Relaxed structures: amorphous Ta58Bi25Zn9Ti8 oxide

A learned potential made each cell by melting and quenching, and DFT then relaxed it at 0 K.

A cell of the glass, with its volume free (Bi8O66Ta18Ti3Zn3), relaxed in r2SCAN+rVV10:
98
Lattice="11.0439 0 0 0 11.0439 0 0 0 11.0439" pbc="T T T"
Ti 0.422 7.15 0.089
O 1.601 8.449 0.118
O 6.386 1.173 0.159
O 10.5 3.845 0.188
Ta 1.417 4.041 0.16
O 3.318 4.523 0.239
O 6.552 8.998 0.153
O 9.404 9.661 0.509
O 1.85 0.572 0.708
Ta 2.496 9.726 1.407
Ta 7.707 1.363 1.507
O 4.078 2.134 1.504
O 5.812 4.391 1.547
O 1.058 5.678 1.506
O 10.511 7.458 1.699
O 4.089 8.334 1.705
O 1.606 3.039 1.771
Ta 4.103 4.011 1.969
O 8.622 2.897 2.113
O 7.906 8.02 2.285
Bi 6.119 9.269 2.311
O 8.134 10.842 2.33
O 0.863 10.491 2.406
Ti 1.155 1.32 2.517
O 3.772 10.731 2.487
Bi 9.846 9.369 2.633
O 1.903 8.331 2.714
Bi 7.336 5.994 2.801
O 6.275 1.424 2.902
O 9.439 5.275 2.906
O 3.524 5.593 2.941
Ta 0.206 6.168 3.167
Ta 4.468 1.345 3.299
O 10.61 1.758 3.285
Ta 3.426 7.39 3.376
Ta 9.68 3.417 3.685
O 5.5 7.476 3.656
O 4.191 3.206 3.804
O 2.302 1.328 3.948
O 0.318 4.354 3.905
O 7.814 3.763 4.268
O 10.057 7.489 4.295
O 1.601 6.583 4.434
O 4.439 0.483 5.066
O 7.499 6.2 5.072
O 3.615 7.905 5.223
O 1.681 9.802 5.254
O 7.561 8.8 5.65
Ta 2.493 0.284 5.709
O 8.799 0.333 5.689
O 9.812 2.972 5.708
Ta 6.75 4.055 5.763
O 5.159 5.119 5.758
O 6.037 2.36 5.85
Bi 2.953 4.338 5.89
Ta 8.999 7.321 5.873
Zn 1.74 7.984 5.908
Bi 5.606 7.398 5.992
O 10.05 5.837 6.326
O 0.851 1.081 6.409
Ta 10.102 1.264 6.737
O 3.45 2.407 6.651
O 9.697 8.752 6.948
Ta 8.111 10.094 7.01
Ta 4.98 1.281 7.149
Ti 10.175 4.272 7.21
O 6.334 10.794 7.173
O 3.513 10.867 7.243
O 7.806 4.233 7.267
O 0.893 4.252 7.255
O 7.853 6.846 7.619
O 3.225 5.607 7.689
O 1.263 7.792 7.692
O 9.551 11.043 8.031
Zn 1.269 5.978 8.129
O 6.184 2.154 8.326
O 9.944 2.495 8.252
O 4.987 8.126 8.494
Zn 0.131 9.109 8.48
O 9.604 4.904 8.92
O 7.823 9.372 8.906
Ta 7.686 5.556 8.953
O 1.109 10.732 9.007
O 4.02 1.301 9.137
O 5.793 5.286 9.056
Bi 4.047 6.475 9.437
Bi 5.415 9.947 9.54
Ta 2.335 0.674 9.905
O 10.228 7.864 9.862
O 1.636 2.551 10.018
Ta 9.364 2.999 10.049
O 7.652 3.75 10.139
O 1.176 5.712 10.069
Bi 5.459 2.837 10.18
O 7.913 6.652 10.503
Ta 8.427 8.542 10.492
O 3.472 10.184 10.659
O 9.028 1.445 10.977

A cell of the glass, with its volume free (Bi8O69Ta20Ti2Zn3), relaxed in r2SCAN+rVV10:
102
Lattice="11.3313 0 0 0 11.3313 0 0 0 11.3313" pbc="T T T"
O 3.741 4.808 0.15
O 2.932 2.105 0.178
O 9.317 4.721 0.197
Ta 4.612 3.029 0.404
O 6.205 4.223 0.377
O 2.126 6.79 0.534
Ti 0.318 7.185 0.705
O 9.648 7.319 0.715
O 0.526 9.121 0.654
Ta 6.516 10.06 0.739
O 9.917 1.951 0.807
Ta 10.624 3.735 1.157
O 5.341 6.889 1.271
Bi 3.355 8.86 1.252
O 7.476 0.141 1.442
Bi 7.663 2.298 1.463
Ta 2.281 5.068 1.537
O 0.303 5.502 1.606
O 1.179 3.355 1.667
O 5.408 2.09 1.848
O 7.389 8.703 1.84
O 5.088 9.968 2.135
O 3.555 3.663 2.335
O 9.737 9.809 2.305
Ta 9.003 7.974 2.413
O 2.087 10.244 2.544
O 9.66 3.629 2.735
Bi 2.064 1.59 2.797
O 11.322 7.789 2.77
Zn 6.178 6.214 2.928
O 8.097 6.334 2.852
Ta 0.23 9.935 2.87
O 2.726 6.073 2.983
O 0.031 0.531 3.106
O 6.346 4.248 3.265
Ta 4.847 3.27 3.801
Zn 5.131 9.347 3.92
Zn 8.781 4.894 3.991
O 3.917 1.547 4.132
O 4.96 7.331 4.076
Bi 9.645 1.223 4.309
O 1.35 2.931 4.428
O 9.29 7.974 4.443
O 10.639 5.572 4.45
Ta 0.249 7.279 4.731
O 11.319 9.525 4.699
O 4.027 4.662 4.808
Ta 3.397 6.495 4.837
O 2.107 7.993 4.75
O 8.749 10.689 5.159
O 9.962 3.152 5.329
Ta 0.248 4.08 5.37
O 1.492 5.771 5.382
O 5.808 2.749 5.496
O 5.023 10.07 5.583
O 7.924 4.869 5.71
O 11.069 0.834 5.82
Ta 9.401 9.184 5.963
Bi 4.175 0.488 6.182
O 10.952 7.764 6.432
O 2.178 10.847 6.467
Ta 6.72 3.93 6.664
O 3.792 7.007 6.661
Ta 0.543 11.32 7.229
O 0.402 4.108 7.25
O 8.109 8.901 7.337
O 5.709 5.209 7.48
Bi 2.032 8.263 7.468
O 10.284 10.188 7.462
Bi 5.503 7.361 7.9
O 7.235 2.674 7.995
O 5.351 0.158 8.273
O 0.638 1.451 8.386
O 1.54 6.414 8.458
O 3.93 9.124 8.468
O 8.039 0.163 8.808
O 9.876 5.13 8.847
O 1.081 9.936 8.837
Ta 0.598 4.914 8.962
O 2.223 3.766 9.147
Ta 8.801 9.672 9.088
O 3.043 0.722 9.215
Ta 6.552 1.359 9.246
O 9.528 7.934 9.406
O 4.597 6.602 9.626
Ta 4.22 10.528 9.71
Ta 1.885 2.066 9.9
Bi 9.892 1.539 10.025
O 5.143 2.553 9.973
Ta 9.251 6.216 10.243
O 10.157 10.603 10.161
O 7.306 6.333 10.285
O 0.182 3.408 10.446
O 11.322 6.263 10.474
O 7.562 9.451 10.485
Ti 0.749 10.335 10.577
O 5.707 0.13 10.725
O 7.727 2.001 10.675
O 0.694 0.81 10.929
O 4.968 9.18 10.995
O 2.698 10.235 10.979
Ta 5.583 5.932 11.071

A cell of the glass, with its volume free (Bi8O66Ta18Ti3Zn3), relaxed in r2SCAN+rVV10:
98
Lattice="11.0431 0 0 0 11.0431 0 0 0 11.0431" pbc="T T T"
Ta 2.951 4.513 0.056
O 6.724 9.603 0.394
Ti 8.793 9.565 0.383
O 10.567 10.295 0.56
O 1.914 8.79 0.687
O 1.524 3.689 0.995
O 6.966 4.809 1.044
O 6.46 2.235 1.1
O 8.409 0.199 1.179
O 9.57 3.003 1.241
O 5.832 7.216 1.16
Ta 10.176 1.116 1.252
Ta 2.199 10.555 1.373
O 1.119 1.219 1.556
O 3.924 5.168 1.609
Ta 7.547 6.623 1.554
Ti 5.337 3.574 1.734
Ta 10.793 4.834 1.692
O 3.979 10.428 1.748
Bi 6.166 0.001 1.928
O 1.052 6.149 1.946
O 3.79 2.486 1.957
O 8.601 8.456 2.072
O 9.244 5.654 2.209
Bi 2.937 7.149 2.168
Ta 2.07 2.757 2.825
O 10.07 0.891 3.097
O 0.257 3.565 3.126
O 1.377 9.984 3.124
O 7.109 6.852 3.428
O 5.846 3.717 3.472
O 6.57 9.497 3.629
O 1.714 1.414 4.078
O 2.815 3.93 4.082
Ta 8.382 8.493 4.053
O 2.672 7.061 4.233
Ta 0.266 10.985 4.27
Zn 6.368 5.362 4.369
O 9.885 9.637 4.381
O 9.273 7.003 4.641
O 5.067 0.722 4.696
O 7.649 0.375 4.886
O 0.789 5.415 4.943
Zn 10.806 3.751 5.028
Zn 5.477 2.634 5.061
Ti 2.694 5.475 5.175
O 4.637 5.527 5.303
Ta 5.952 10.266 5.319
O 10.295 1.857 5.374
O 4.704 8.869 5.71
O 7.417 2.978 5.809
O 7.605 8.904 5.915
Ta 8.59 1.457 6.004
O 0.945 10.76 5.998
Bi 10.697 6.717 6.149
O 7.139 5.65 6.243
O 9.728 4.765 6.342
Bi 2.566 9.133 6.396
Bi 2.4 1.894 6.747
O 4.63 2.884 6.785
O 2.152 4.288 6.838
O 2.741 6.739 6.834
Bi 5.309 6.75 6.896
O 3.602 10.904 7.081
O 9.072 10.997 7.222
Ta 8.039 4.316 7.265
O 6.371 10.749 7.264
O 8.86 2.41 7.809
Ta 8.082 9.247 7.895
O 9.249 7.797 8.012
O 0.633 2.025 8.057
Ta 2.259 5.546 8.282
O 6.54 4.093 8.441
O 4.347 5.385 8.364
O 0.405 6.047 8.433
Ta 4.929 0.384 8.466
Ta 10.247 1.038 8.552
O 6.591 8.36 8.618
O 2.357 8.699 8.613
O 3.525 1.734 8.696
Ta 4.737 3.395 8.672
O 0.111 10.41 8.727
O 8.753 5.237 8.787
O 5.952 1.825 9.166
O 2.651 3.851 9.267
O 8.592 9.967 9.602
Ta 9.869 6.536 9.669
Ta 1.188 9.378 9.88
O 4.673 10.35 9.881
O 10.887 8.049 10.211
O 9.889 1.529 10.287
O 2.511 6.137 10.291
Bi 5.318 8.351 10.4
O 2.045 10.976 10.557
O 4.707 3.743 10.698
Bi 7.871 3.232 10.835
O 10.465 5.194 10.85
O 8.436 7.236 10.883

A cell of the glass, with its volume free (Bi9O68Ta19Ti2Zn3), relaxed in r2SCAN+rVV10:
101
Lattice="11.4712 0 0 0 11.4712 0 0 0 11.4712" pbc="T T T"
O 2.027 5.595 0.246
Ta 7.098 3.02 0.473
O 4.623 6.61 0.528
Ta 3.573 10.44 0.478
O 5.571 1.95 0.925
O 3.737 3.848 0.859
O 5.295 9.37 0.858
O 8.752 4.611 0.976
O 7.493 7.141 1.131
O 10.063 9.233 1.124
O 8.515 2.161 1.381
Bi 0.705 8.893 1.353
Ta 3.417 5.517 1.659
Ta 5.888 7.85 1.715
Bi 9.953 0.163 1.75
O 2.867 1.628 2.24
O 10.952 2.092 2.317
Ta 4.396 2.636 2.282
O 6.367 3.957 2.304
O 3.095 10.377 2.338
O 0.428 10.877 2.322
Ta 9.767 3.511 2.393
Bi 9.192 8.035 2.72
O 10.942 4.883 2.796
O 2.107 6.191 2.844
O 4.977 6.566 2.92
O 11.3 7.572 2.987
O 6.636 8.715 3.215
O 4.014 4.309 3.276
Bi 1.919 0.21 3.618
O 5.286 1.59 3.686
Ta 6.074 5.123 3.763
O 9.605 9.863 3.799
O 8.903 3.155 4.034
O 7.805 5.766 3.991
Ta 0.622 6.095 4.07
O 1.192 4.418 5.018
O 6.026 3.662 5.07
O 10.327 5.955 5.158
O 1.298 7.203 5.348
Bi 6.259 8.87 5.385
O 10.828 0.104 5.456
O 3.398 2.337 5.52
O 8.254 8.024 5.483
Ta 5.205 1.649 5.56
O 5.811 6.15 5.59
Ta 9.575 10.156 5.643
Ti 8.277 2.927 5.716
O 2.214 10.273 5.7
O 7.64 10.473 5.678
Ta 8.71 6.231 5.908
O 4.739 11.329 5.878
O 7.175 1.501 5.968
Ta 2.092 3.504 6.331
Zn 1.123 8.755 6.372
O 0.96 1.95 6.47
O 7.922 4.551 6.559
O 3.592 4.78 6.643
O 10.644 8.921 6.609
O 9.671 2.447 6.728
Ta 5.426 4.666 6.792
Ta 3.417 10.468 7.176
Ta 10.963 1.01 7.282
O 5.335 2.747 7.293
Zn 7.54 0.074 7.375
O 9.438 11.241 7.485
O 4.89 9.308 7.561
O 9.287 6.662 7.679
O 1.563 3.971 8.126
O 2.206 9.077 8.092
O 7.744 9.147 8.243
O 3.32 0.444 8.265
O 5.97 5.398 8.391
Bi 10.364 4.216 8.521
O 0.536 11.427 8.553
O 6.22 0.068 8.665
Bi 9.685 8.496 8.735
O 10.906 2.128 8.957
O 1.734 6.326 9.196
O 4.172 7.424 9.444
Bi 6.001 9.475 9.416
Bi 5.059 1.627 9.517
Ti 2.278 7.996 9.592
O 8.643 4.569 9.705
O 3.873 4.583 9.79
Ta 1.986 4.441 10.014
Ta 5.2 6 10.056
O 6.861 7.04 10.145
Ta 0.746 0.935 10.204
O 7.098 2.218 10.299
O 11.453 4.648 10.323
O 1.759 2.564 10.441
O 9.634 7.008 10.638
O 0.623 8.3 10.561
Zn 0.069 6.49 10.813
O 4.708 11.377 10.814
Ta 8.202 5.842 10.99
O 6.414 4.753 11.189
O 2.993 8.88 11.176
O 1.978 11.345 11.193
O 10.775 0.57 11.271

A cell of the glass, with its volume free (Bi7O67Ta19Ti3Zn3), relaxed in r2SCAN+rVV10:
99
Lattice="11.0404 0 0 0 11.0404 0 0 0 11.0404" pbc="T T T"
Bi 2.288 3.627 0.115
Ta 9.245 10.56 0.137
O 5.308 1.431 0.221
Ta 9.644 4.3 0.317
O 7.922 0.762 0.387
O 2.106 1.004 0.351
Ta 0.252 7.134 0.448
O 10.696 8.887 0.398
O 0.629 5.107 0.889
O 4.423 3.737 1.238
O 2.099 7.103 1.164
O 10.342 0.024 1.618
O 4.073 10.46 1.613
Ta 1.064 0.724 1.886
Bi 6.713 0.802 2.166
O 9.535 4.251 2.151
O 11.01 6.95 2.512
O 1.453 9.949 2.517
O 2.164 3.969 2.607
Ta 1.736 5.865 2.632
O 7.793 9.905 2.614
O 0.214 2.143 2.828
O 3.744 5.847 2.827
O 8.374 1.838 2.954
Ti 4.131 3.998 2.973
O 5.95 7.577 3.033
O 2.546 1.146 3.171
Ta 3.254 10.053 3.269
O 3.394 8.213 3.398
Bi 10.435 8.833 3.378
O 5.415 2.77 3.671
Ta 9.437 3.133 3.756
O 5.262 10.202 3.897
Ta 7.074 8.837 3.992
Ti 4.622 6.975 4.172
O 8.213 4.31 4.441
O 8.65 7.909 4.395
Ta 1.483 2.475 4.487
O 1.685 6.135 4.501
O 0.114 3.772 4.588
O 3.241 3.39 4.695
O 5.268 5.096 4.785
O 0.738 0.615 4.9
O 0.875 8.607 4.946
O 3.165 10.345 5.211
O 6.035 7.648 5.449
O 9.293 1.961 5.493
Ta 5.054 3.042 5.539
O 6.304 1.405 5.621
O 7.037 10.011 5.564
Ta 5.107 10.803 5.739
Bi 7.256 5.675 5.832
O 3.695 7.472 5.884
Ta 0.923 10.234 6.094
O 4.06 1.396 6.215
Ta 1.781 6.97 6.235
O 1.525 2.471 6.395
O 6.622 3.616 6.581
O 10.228 10.022 6.609
Ta 7.919 1.97 6.699
O 11.005 6.348 6.829
Zn 8.345 9.728 7.093
Ti 5.098 7.887 7.227
O 4.868 9.753 7.224
O 3.974 3.536 7.338
O 1.684 8.631 7.28
O 2.525 5.697 7.368
O 5.589 5.998 7.392
O 1.611 0.22 7.674
O 7.934 0.466 7.712
Ta 2.79 1.9 7.755
O 6.959 8.402 7.974
O 8.607 3.064 8.125
Ta 4.16 5.191 8.46
O 8.36 5.969 8.484
Ta 10.35 6.314 8.558
O 9.64 8.093 8.701
O 4.146 7.346 8.755
Bi 10.61 2.298 8.854
O 3.811 0.936 9.047
Zn 7.414 4.33 8.986
O 1.854 2.897 9.051
Bi 0.995 9.507 9.226
O 10.507 4.554 9.347
O 5.548 4.153 9.355
Ta 7.753 7.667 9.508
O 0.828 7.045 9.634
O 10.183 0.13 9.712
O 3.242 5.27 10.111
O 2.791 9.511 10.346
O 6.367 6.862 10.396
O 5.346 9.721 10.387
Ta 4.13 0.041 10.749
O 8.143 9.065 10.714
O 7.856 3.899 10.932
O 9.562 6.326 10.929
Bi 4.338 7.834 10.879
O 10.554 2.647 10.993
Zn 5.888 3.264 11.039

A cell of the glass, with its volume free (Bi9O68Ta19Ti2Zn3), relaxed in r2SCAN+rVV10:
101
Lattice="11.6006 0 0 0 11.6006 0 0 0 11.6006" pbc="T T T"
O 6.354 10.561 0.095
Bi 2.795 9.304 0.337
O 2.696 7.161 0.402
Ta 6.3 8.464 0.365
O 9.809 2.757 0.605
Ti 9.367 4.545 0.638
Bi 2.568 2.814 0.759
O 9.223 6.589 0.898
O 5.754 6.841 0.982
Ta 9.747 8.326 0.973
Ta 6.104 0.527 1.212
O 0.552 2.136 1.238
O 4.637 4.274 1.253
O 7.517 4.5 1.253
O 7.882 8.831 1.455
O 4.767 9.239 1.533
Zn 3.997 6.212 1.603
O 10.319 0.501 1.675
O 4.32 0.802 1.757
O 0.694 6.46 1.931
O 6.566 2.172 2.306
Ta 10.485 2.255 2.495
O 2.265 3.938 2.5
Ta 6.116 4.17 2.476
O 9.899 4.199 2.625
O 10.647 8.635 2.563
O 2.416 9.704 2.554
O 7.265 11.512 2.59
O 3.667 7.238 3.251
Ta 3.999 9.008 3.316
Ta 11.59 7.059 3.538
Zn 4.097 1.548 3.586
O 5.732 5.633 3.614
O 9.182 1.622 3.743
Bi 8.036 9.714 3.815
O 0.172 2.563 3.856
O 7.648 3.698 3.875
O 9.766 6.616 3.922
O 5.059 3.281 3.961
O 5.872 9.413 4.031
Ta 7.307 1.534 4.118
Ta 1.578 3.806 4.226
Ta 9.082 4.876 4.405
O 0.417 5.333 4.418
O 5.486 0.702 4.586
O 0.894 8.241 4.617
O 2.708 2.194 4.75
O 3.027 5.102 4.876
O 3.536 9.935 5.043
O 7.726 11.404 5.123
Ta 4.78 4.854 5.165
O 7.76 5.893 5.284
Bi 1.435 10.239 5.261
O 7.737 8.702 5.801
O 7.211 2.335 5.913
O 9.995 4.285 5.887
Bi 5.688 10.626 5.931
O 1.361 3.604 6.299
O 5.383 6.236 6.34
O 4.58 3.453 6.563
Ta 7.108 7.141 6.564
Ta 2.849 2.219 6.79
Ti 11.589 4.757 6.826
O 1.708 0.671 6.87
O 0.712 6.463 6.976
O 1.572 9.362 7.147
O 4.368 1.038 7.182
Ta 6.04 2.121 7.34
O 6.003 8.312 7.811
O 8.209 6.458 7.878
O 6.765 0.515 8.029
Ta 1.324 7.766 8.181
O 3.264 7.447 8.342
O 11.343 4.302 8.457
O 2.543 2.719 8.553
O 6.502 3.247 8.69
O 10.997 8.236 8.664
O 11.32 10.998 8.762
Bi 1.675 0.168 8.977
Ta 4.949 7.504 9.126
Zn 1.104 3.614 9.573
O 5.394 5.778 9.554
O 1.151 6.52 9.712
Bi 9.022 6.739 9.773
O 1.56 9.167 9.815
Ta 11.244 9.574 10.007
Bi 7.645 11.487 9.964
O 0.712 1.761 10.234
O 9.504 0.817 10.411
O 7.148 7.838 10.35
O 8.401 4.785 10.489
Bi 6.335 4.136 10.639
O 4.684 8.683 10.587
O 9.507 9.449 10.92
O 6.659 1.467 11.215
O 1.918 4.475 11.213
O 0.308 10.925 11.392
Ta 10.993 1 11.509
O 10.947 5.149 11.452
Ta 0.959 6.193 11.537
O 11.434 7.969 11.517
